Relaxed crystal structures

ZrAlCN (P3m1), relaxed in r2SCAN:
{"group": "P3m1", "cell": {"a": 3.289, "c": 5.239}, "sites": [["Zr", "1a", 0, 0, 0], ["C", "1b", "1/3", "2/3", 0.2832], ["Al", "1c", "2/3", "1/3", 0.4469], ["N", "1c", "2/3", "1/3", 0.8013]]}

MgZrN2 (R-3m), relaxed in r2SCANh:
{"group": "R-3m", "cell": {"a": 3.208, "c": 15.36}, "sites": [["Mg", "3a", 0, 0, 0], ["Zr", "3b", 0, 0, 0.5], ["N", "6c", 0, 0, 0.246]]}
